Relaxed structures from a DFT study of Re on Ge's site in Ge (Fd-3m)

They can include metastable forms and reference structures, such as a clean host or a free molecule. Learned potentials proposed many of the starting structures, and made any amorphous part.

A periodic cell (Ge215Re, net moment 1 μB), relaxed in HSE06:
216
Lattice="-16.9712 0.0001 0 -0.0001 16.9732 0 0 0 -16.9735" pbc="T T T"
Ge -16.265 0.708 -16.267
Ge -10.607 0.708 -16.265
Ge -4.95 0.707 -16.266
Ge -13.436 3.536 -16.266
Ge -7.778 3.535 -16.266
Ge -2.12 3.536 -16.267
Ge -16.264 6.365 -16.265
Ge -10.606 6.364 -16.267
Ge -4.951 6.359 -16.265
Ge -13.434 9.186 -16.271
Ge -7.777 9.195 -16.268
Ge -2.111 9.225 -16.278
Ge -16.274 11.994 -16.277
Ge -10.608 12.022 -16.267
Ge -4.951 12.031 -16.271
Ge -13.435 14.858 -16.265
Ge -7.78 14.852 -16.267
Ge -2.122 14.852 -16.265
Ge -12.021 2.123 -14.851
Ge -6.365 2.12 -14.851
Ge -0.707 2.122 -14.852
Ge -3.536 4.947 -14.851
Ge -14.85 4.951 -14.852
Ge -9.192 4.951 -14.852
Ge -12.02 7.778 -14.852
Ge -6.363 7.779 -14.855
Ge -0.712 7.777 -14.854
Ge -9.193 10.608 -14.853
Ge -12.023 13.437 -14.854
Ge -6.366 13.439 -14.852
Ge -0.703 13.441 -14.854
Ge -14.849 16.27 -14.851
Ge -9.194 16.266 -14.852
Ge -3.536 16.265 -14.852
Ge -14.846 10.589 -14.847
Ge -3.539 10.628 -14.848
Ge -13.434 0.709 -13.436
Ge -7.779 0.706 -13.437
Ge -2.122 0.707 -13.438
Ge -16.264 3.536 -13.438
Ge -10.606 3.537 -13.437
Ge -4.951 3.535 -13.436
Ge -13.436 6.365 -13.438
Ge -7.777 6.366 -13.438
Ge -2.123 6.359 -13.436
Ge -16.269 9.185 -13.436
Ge -10.607 9.194 -13.438
Ge -4.948 9.192 -13.439
Ge -13.437 12.025 -13.439
Ge -7.779 12.023 -13.438
Ge -2.117 12.032 -13.436
Ge -16.263 14.858 -13.435
Ge -10.608 14.851 -13.437
Ge -4.95 14.851 -13.438
Ge -14.85 2.123 -12.022
Ge -9.193 2.122 -12.023
Ge -3.536 2.12 -12.022
Ge -0.705 4.949 -12.022
Ge -12.021 4.951 -12.023
Ge -6.364 4.951 -12.023
Ge -14.85 7.778 -12.022
Ge -9.193 7.78 -12.023
Ge -3.533 7.779 -12.024
Ge -12.023 10.606 -12.025
Ge -6.362 10.61 -12.025
Ge -0.707 10.608 -12.026
Ge -14.853 13.438 -12.024
Ge -9.193 13.436 -12.023
Ge -3.536 13.439 -12.022
Ge -12.021 16.266 -12.023
Ge -6.364 16.265 -12.023
Ge -0.709 16.268 -12.021
Ge -16.263 0.708 -10.608
Ge -10.607 0.707 -10.608
Ge -4.95 0.706 -10.608
Ge -13.435 3.537 -10.608
Ge -7.779 3.536 -10.608
Ge -2.122 3.535 -10.609
Ge -16.264 6.364 -10.607
Ge -10.607 6.365 -10.608
Ge -4.95 6.366 -10.61
Ge -13.437 9.194 -10.608
Ge -7.777 9.194 -10.61
Ge -2.12 9.195 -10.609
Ge -16.265 12.022 -10.609
Ge -10.608 12.023 -10.609
Ge -4.949 12.023 -10.608
Ge -13.436 14.851 -10.61
Ge -7.779 14.851 -10.608
Ge -2.121 14.852 -10.607
Ge -12.021 2.122 -9.194
Ge -6.364 2.122 -9.194
Ge -0.707 2.121 -9.194
Ge -14.85 4.951 -9.193
Ge -9.193 4.951 -9.194
Ge -3.536 4.951 -9.195
Ge -12.022 7.78 -9.194
Ge -6.364 7.78 -9.194
Ge -0.707 7.78 -9.194
Ge -14.85 10.608 -9.194
Ge -9.193 10.608 -9.194
Ge -3.535 10.608 -9.194
Ge -12.022 13.436 -9.194
Ge -6.364 13.436 -9.194
Ge -0.707 13.437 -9.194
Ge -14.85 16.266 -9.195
Ge -9.193 16.266 -9.194
Ge -3.536 16.266 -9.193
Ge -13.435 0.706 -7.78
Ge -7.779 0.707 -7.78
Ge -2.123 0.708 -7.78
Ge -16.263 3.535 -7.78
Ge -10.607 3.536 -7.78
Ge -4.95 3.537 -7.78
Ge -13.436 6.366 -7.778
Ge -7.779 6.365 -7.78
Ge -2.121 6.364 -7.781
Ge -16.265 9.195 -7.779
Ge -10.608 9.193 -7.779
Ge -4.949 9.193 -7.78
Ge -13.437 12.023 -7.78
Ge -7.778 12.023 -7.779
Ge -2.121 12.022 -7.779
Ge -16.265 14.852 -7.781
Ge -10.607 14.851 -7.78
Ge -4.95 14.851 -7.779
Ge -14.85 2.12 -6.366
Ge -9.193 2.122 -6.365
Ge -3.536 2.123 -6.366
Ge -0.709 4.948 -6.367
Ge -12.021 4.951 -6.365
Ge -6.364 4.951 -6.365
Ge -14.853 7.779 -6.364
Ge -9.193 7.78 -6.365
Ge -3.536 7.778 -6.366
Ge -12.023 10.61 -6.363
Ge -6.363 10.606 -6.364
Ge -0.707 10.608 -6.363
Ge -14.85 13.439 -6.366
Ge -9.193 13.436 -6.365
Ge -3.533 13.437 -6.364
Ge -12.021 16.265 -6.365
Ge -6.364 16.266 -6.365
Ge -0.706 16.268 -6.367
Ge -16.264 0.707 -4.95
Ge -10.606 0.706 -4.951
Ge -4.951 0.709 -4.952
Ge -13.434 3.534 -4.952
Ge -7.779 3.537 -4.951
Ge -2.122 3.536 -4.95
Ge -16.263 6.358 -4.952
Ge -10.609 6.366 -4.95
Ge -4.95 6.365 -4.951
Ge -2.117 9.185 -4.952
Ge -16.269 12.031 -4.952
Ge -13.436 14.851 -4.951
Ge -7.777 14.851 -4.951
Ge -2.123 14.858 -4.952
Ge -13.438 9.191 -4.949
Ge -7.779 9.194 -4.95
Ge -10.607 12.023 -4.95
Ge -4.948 12.025 -4.949
Ge -12.021 2.12 -3.537
Ge -6.365 2.123 -3.536
Ge -0.707 2.122 -3.536
Ge -14.849 4.946 -3.537
Ge -9.194 4.951 -3.536
Ge -3.536 4.951 -3.537
Ge -12.023 7.779 -3.533
Ge -6.366 7.778 -3.536
Ge -0.703 7.776 -3.534
Ge -14.846 10.628 -3.541
Ge -9.193 10.608 -3.536
Ge -3.54 10.589 -3.541
Ge -12.02 13.439 -3.536
Ge -6.363 13.437 -3.534
Ge -0.712 13.441 -3.534
Ge -14.85 16.265 -3.537
Ge -9.192 16.265 -3.536
Ge -3.536 16.27 -3.537
Ge -13.436 0.707 -2.122
Ge -7.779 0.708 -2.123
Ge -2.121 0.708 -2.121
Ge -16.265 3.535 -2.121
Ge -10.607 3.535 -2.122
Ge -4.949 3.536 -2.122
Ge -13.435 6.359 -2.123
Ge -7.78 6.364 -2.121
Ge -2.122 6.364 -2.123
Ge -16.274 9.224 -2.111
Ge -10.608 9.195 -2.121
Ge -4.951 9.186 -2.118
Ge -13.434 12.031 -2.118
Ge -7.778 12.022 -2.121
Ge -2.112 11.993 -2.111
Ge -16.264 14.852 -2.123
Ge -10.606 14.852 -2.121
Ge -4.951 14.858 -2.123
Ge -14.85 2.122 -0.707
Ge -9.193 2.121 -0.707
Ge -3.536 2.122 -0.707
Ge -12.02 4.948 -0.706
Ge -6.365 4.949 -0.709
Ge -0.707 4.952 -0.707
Ge -14.852 7.776 -0.71
Ge -9.193 7.78 -0.707
Ge -3.533 7.776 -0.705
Ge -12.024 10.608 -0.707
Ge -6.361 10.608 -0.708
Re -0.707 10.609 -0.708
Ge -14.852 13.441 -0.704
Ge -9.193 13.437 -0.707
Ge -3.534 13.441 -0.71
Ge -12.02 16.268 -0.709
Ge -6.366 16.268 -0.706
Ge -0.707 16.265 -0.707

A periodic cell (Ge215Re, charge -1), relaxed in HSE06:
216
Lattice="-16.9712 0.0001 0 -0.0001 16.9732 0 0 0 -16.9735" pbc="T T T"
Ge -16.266 0.704 -16.268
Ge -10.606 0.709 -16.266
Ge -4.949 0.707 -16.266
Ge -13.437 3.537 -16.266
Ge -7.779 3.535 -16.266
Ge -2.119 3.54 -16.268
Ge -16.262 6.373 -16.264
Ge -10.608 6.366 -16.266
Ge -4.951 6.364 -16.271
Ge -13.443 9.192 -16.264
Ge -7.775 9.196 -16.268
Ge -2.086 9.229 -16.301
Ge -16.299 11.988 -16.301
Ge -10.61 12.021 -16.268
Ge -4.942 12.025 -16.264
Ge -2.123 14.844 -16.264
Ge -13.434 14.854 -16.27
Ge -7.778 14.851 -16.266
Ge -12.022 2.122 -14.852
Ge -6.363 2.122 -14.852
Ge -0.707 2.122 -14.853
Ge -14.853 4.954 -14.855
Ge -9.193 4.952 -14.852
Ge -3.535 4.954 -14.853
Ge -12.024 7.782 -14.854
Ge -6.361 7.781 -14.853
Ge -0.716 7.783 -14.855
Ge -14.854 10.617 -14.856
Ge -9.193 10.609 -14.853
Ge -3.532 10.6 -14.856
Ge -12.024 13.436 -14.852
Ge -6.361 13.435 -14.854
Ge -0.698 13.433 -14.855
Ge -14.851 16.264 -14.852
Ge -9.193 16.265 -14.852
Ge -3.533 16.263 -14.855
Ge -13.437 0.706 -13.439
Ge -7.778 0.707 -13.438
Ge -2.122 0.707 -13.438
Ge -16.264 3.537 -13.438
Ge -10.607 3.537 -13.438
Ge -4.948 3.538 -13.439
Ge -13.437 6.367 -13.439
Ge -7.777 6.367 -13.439
Ge -2.117 6.363 -13.435
Ge -16.262 9.192 -13.445
Ge -10.608 9.194 -13.438
Ge -4.951 9.199 -13.436
Ge -13.434 12.018 -13.436
Ge -7.778 12.023 -13.438
Ge -2.123 12.025 -13.445
Ge -16.269 14.854 -13.436
Ge -10.608 14.85 -13.439
Ge -4.948 14.85 -13.439
Ge -14.85 2.122 -12.024
Ge -9.193 2.122 -12.023
Ge -3.535 2.122 -12.024
Ge -0.707 4.949 -12.021
Ge -12.023 4.952 -12.024
Ge -6.363 4.952 -12.024
Ge -14.853 7.783 -12.026
Ge -9.193 7.78 -12.024
Ge -3.535 7.781 -12.026
Ge -12.019 10.609 -12.021
Ge -6.366 10.608 -12.021
Ge -0.707 10.608 -12.032
Ge -14.851 13.437 -12.025
Ge -9.193 13.437 -12.024
Ge -3.533 13.435 -12.026
Ge -12.022 16.265 -12.024
Ge -6.363 16.265 -12.024
Ge -0.707 16.268 -12.021
Ge -16.264 0.709 -10.607
Ge -10.607 0.707 -10.609
Ge -4.949 0.707 -10.609
Ge -13.436 3.537 -10.609
Ge -7.778 3.537 -10.609
Ge -2.121 3.535 -10.607
Ge -16.264 6.366 -10.609
Ge -10.607 6.366 -10.609
Ge -4.948 6.367 -10.61
Ge -13.437 9.194 -10.609
Ge -7.779 9.194 -10.607
Ge -2.119 9.196 -10.612
Ge -16.266 12.021 -10.612
Ge -10.606 12.023 -10.607
Ge -4.949 12.023 -10.609
Ge -13.437 14.85 -10.61
Ge -7.778 14.851 -10.609
Ge -2.122 14.851 -10.609
Ge -12.022 2.122 -9.194
Ge -6.364 2.122 -9.194
Ge -0.707 2.122 -9.194
Ge -14.85 4.952 -9.194
Ge -9.193 4.951 -9.194
Ge -3.535 4.952 -9.194
Ge -12.022 7.78 -9.194
Ge -6.363 7.78 -9.194
Ge -0.707 7.781 -9.194
Ge -14.851 10.609 -9.194
Ge -9.193 10.608 -9.194
Ge -3.534 10.608 -9.194
Ge -12.022 13.437 -9.194
Ge -6.363 13.437 -9.194
Ge -0.707 13.436 -9.194
Ge -14.85 16.265 -9.194
Ge -9.193 16.266 -9.194
Ge -3.535 16.265 -9.194
Ge -13.436 0.707 -7.779
Ge -7.778 0.707 -7.779
Ge -2.122 0.708 -7.78
Ge -16.264 3.535 -7.78
Ge -10.607 3.537 -7.779
Ge -4.949 3.537 -7.779
Ge -13.437 6.367 -7.778
Ge -7.778 6.366 -7.779
Ge -2.122 6.366 -7.779
Ge -16.266 9.196 -7.776
Ge -10.606 9.194 -7.78
Ge -4.949 9.194 -7.779
Ge -13.437 12.023 -7.779
Ge -7.78 12.023 -7.781
Ge -2.119 12.021 -7.776
Ge -16.264 14.851 -7.779
Ge -10.608 14.851 -7.779
Ge -4.949 14.85 -7.778
Ge -14.85 2.122 -6.364
Ge -9.193 2.122 -6.364
Ge -3.535 2.122 -6.364
Ge -0.707 4.949 -6.367
Ge -12.022 4.952 -6.364
Ge -6.363 4.952 -6.364
Ge -14.851 7.78 -6.362
Ge -9.193 7.78 -6.364
Ge -3.533 7.782 -6.362
Ge -12.019 10.608 -6.367
Ge -6.366 10.609 -6.367
Ge -0.707 10.608 -6.356
Ge -14.853 13.435 -6.362
Ge -9.193 13.437 -6.364
Ge -3.535 13.437 -6.362
Ge -12.023 16.265 -6.364
Ge -6.364 16.266 -6.364
Ge -0.707 16.268 -6.367
Ge -16.268 6.363 -4.952
Ge -13.434 9.198 -4.952
Ge -4.952 12.019 -4.952
Ge -2.117 14.853 -4.952
Ge -16.264 0.707 -4.949
Ge -10.607 0.707 -4.95
Ge -4.949 0.706 -4.949
Ge -13.437 3.538 -4.949
Ge -7.778 3.537 -4.95
Ge -2.122 3.537 -4.949
Ge -10.608 6.367 -4.949
Ge -4.948 6.367 -4.949
Ge -7.778 9.194 -4.949
Ge -2.123 9.192 -4.943
Ge -16.262 12.025 -4.943
Ge -10.608 12.023 -4.949
Ge -13.437 14.85 -4.949
Ge -7.777 14.85 -4.949
Ge -12.022 2.122 -3.535
Ge -6.363 2.122 -3.535
Ge -0.707 2.122 -3.534
Ge -14.851 4.953 -3.535
Ge -9.193 4.952 -3.535
Ge -3.533 4.954 -3.533
Ge -12.024 7.78 -3.535
Ge -6.361 7.782 -3.533
Ge -0.698 7.783 -3.532
Ge -14.853 10.6 -3.533
Ge -9.193 10.609 -3.535
Ge -3.532 10.617 -3.533
Ge -12.024 13.435 -3.533
Ge -6.362 13.437 -3.535
Ge -0.716 13.433 -3.532
Ge -14.853 16.263 -3.533
Ge -9.193 16.266 -3.535
Ge -3.535 16.264 -3.535
Ge -13.437 0.707 -2.122
Ge -7.78 0.709 -2.122
Ge -2.119 0.704 -2.119
Ge -16.266 3.54 -2.119
Ge -10.606 3.535 -2.122
Ge -4.949 3.537 -2.122
Ge -13.434 6.363 -2.117
Ge -7.778 6.366 -2.122
Ge -2.123 6.373 -2.124
Ge -16.299 9.229 -2.087
Ge -10.61 9.196 -2.119
Ge -4.942 9.192 -2.124
Ge -13.443 12.025 -2.124
Ge -7.775 12.021 -2.119
Ge -2.087 11.988 -2.087
Ge -16.262 14.844 -2.124
Ge -10.608 14.851 -2.122
Ge -4.952 14.854 -2.117
Ge -14.851 2.122 -0.707
Ge -9.193 2.122 -0.707
Ge -3.534 2.122 -0.707
Ge -12.019 4.949 -0.707
Ge -6.366 4.949 -0.707
Ge -0.707 4.96 -0.707
Ge -14.853 7.784 -0.716
Ge -9.193 7.781 -0.707
Ge -3.532 7.784 -0.698
Ge -12.031 10.608 -0.707
Ge -6.355 10.609 -0.707
Re -0.707 10.609 -0.707
Ge -14.853 13.434 -0.698
Ge -9.193 13.436 -0.707
Ge -3.532 13.434 -0.716
Ge -12.019 16.268 -0.707
Ge -6.366 16.268 -0.707
Ge -0.707 16.257 -0.707
